Relaxed structures: Ge/Si0.0625Ge0.8125Sn0.125 on Ge(110)

Each layer is strained to the substrate's lattice, and an alloy is one quasirandom cell.

A superlattice of the two layers (Ge116Si4Sn8), relaxed in r2SCAN:
128
Lattice="7.9903 0 0 0 11.3 0 0 0 32.3932" pbc="T T T"
Ge 3.992 5.627 0.949
Ge 7.978 0.025 0.984
Ge 3.989 0.069 1.028
Ge 2.017 4.175 0.975
Ge 5.966 4.173 1.05
Ge 5.959 9.912 1.009
Ge 7.987 5.521 1.106
Ge 2.007 9.987 1.142
Ge 7.968 1.416 3.003
Ge 2.003 2.798 3.003
Ge 3.994 7.049 2.966
Ge 7.98 7.046 3.017
Ge 1.993 8.457 3.035
Ge 5.986 8.476 2.998
Ge 4.005 1.414 3.058
Ge 5.976 2.825 3.071
Ge 1.988 4.237 4.992
Ge 5.991 4.254 5.039
Ge 3.987 5.653 4.991
Ge 7.988 5.662 5.033
Ge 1.989 9.86 5.035
Ge 5.993 9.863 5.016
Ge 3.99 11.266 5.023
Ge 7.986 11.284 4.998
Ge 3.991 1.399 7.01
Ge 7.987 1.401 7.001
Ge 1.995 2.818 6.996
Ge 5.988 2.816 7.016
Ge 0 7.054 7.036
Ge 3.988 7.053 7.006
Ge 1.993 8.466 7.037
Ge 5.991 8.461 7.019
Ge 1.997 4.221 9.008
Ge 5.99 4.223 9.014
Ge -0.001 5.633 9.021
Ge 3.993 5.638 9.009
Ge 1.997 9.883 9.023
Ge 5.99 9.879 9.012
Ge 3.994 11.294 9.015
Ge 7.989 11.294 9.01
Ge 0.001 1.404 11.014
Ge 3.995 1.403 11.015
Ge 2 2.815 11.014
Ge 5.992 2.812 11.007
Ge 0.003 7.05 11.012
Ge 3.994 7.05 11.015
Ge 1.998 8.468 11.014
Ge 5.994 8.463 11.009
Ge 2.001 4.221 13.022
Ge 5.994 4.226 12.996
Ge 0.002 5.633 13.004
Ge 3.998 5.639 13.022
Ge 2.001 9.883 13.007
Ge 5.995 9.88 13.003
Ge 0.001 11.296 13.02
Ge 4 11.294 13.015
Ge 4.009 1.401 15.021
Ge 7.986 1.403 15.031
Ge 2.004 2.804 15.027
Ge 5.997 2.831 14.998
Ge 0 7.054 14.99
Ge 4.005 7.056 15.026
Ge 2 8.454 14.985
Ge 6 8.475 15.001
Ge 2 4.239 17.015
Ge 6 4.258 16.982
Ge 0.02 5.658 16.99
Ge 3.986 5.652 17.041
Ge 2 9.867 16.966
Ge 6.004 9.867 17.012
Ge 0.018 11.284 17.035
Ge 3.991 11.265 17.006
Ge 5.988 2.752 18.887
Ge 0.033 1.429 19.022
Ge 3.973 1.422 18.967
Ge 2.017 2.867 19.039
Ge 0.05 7.061 18.99
Ge 5.999 8.402 18.972
Ge 2.009 8.53 18.998
Ge 3.963 7.059 19.061
Ge 0.086 5.618 20.949
Sn 5.973 4.167 21.037
Ge 2.023 10.018 20.953
Ge 0.068 0.129 21.096
Ge 3.938 0.174 21.054
Ge 2.034 4.197 21.128
Ge 3.933 5.732 21.138
Sn 5.975 9.905 21.089
Sn 7.934 6.973 23.133
Sn 2.094 8.594 23.114
Ge 0.062 1.437 23.184
Ge 3.944 1.443 23.174
Ge 6.001 2.774 23.228
Si 2.002 2.863 23.172
Si 4.033 6.994 23.184
Ge 5.869 8.465 23.236
Ge 0.003 0.019 25.204
Ge 3.983 0.039 25.213
Ge 2.02 4.193 25.18
Ge 5.975 4.206 25.214
Ge 3.984 5.642 25.178
Ge 5.97 9.9 25.204
Ge 0.015 5.547 25.272
Ge 2.006 9.968 25.276
Ge 0.013 1.44 27.208
Ge 3.983 1.43 27.206
Ge 5.973 2.766 27.154
Ge 2.021 2.85 27.225
Ge 0.038 7.054 27.195
Ge 3.965 7.056 27.209
Ge 5.994 8.415 27.157
Ge 2.004 8.52 27.218
Ge 0.086 5.647 29.181
Ge 2.013 9.99 29.184
Ge 0.065 0.116 29.272
Ge 3.93 0.142 29.262
Ge 2.026 4.21 29.298
Sn 5.975 4.197 29.284
Ge 3.924 5.746 29.304
Sn 5.976 9.885 29.3
Si 1.995 2.872 31.341
Ge 0.064 1.433 31.353
Ge 3.929 1.44 31.363
Ge 5.995 2.756 31.447
Si 4.021 6.991 31.36
Sn 7.941 6.975 31.38
Sn 2.093 8.61 31.372
Ge 5.864 8.45 31.452
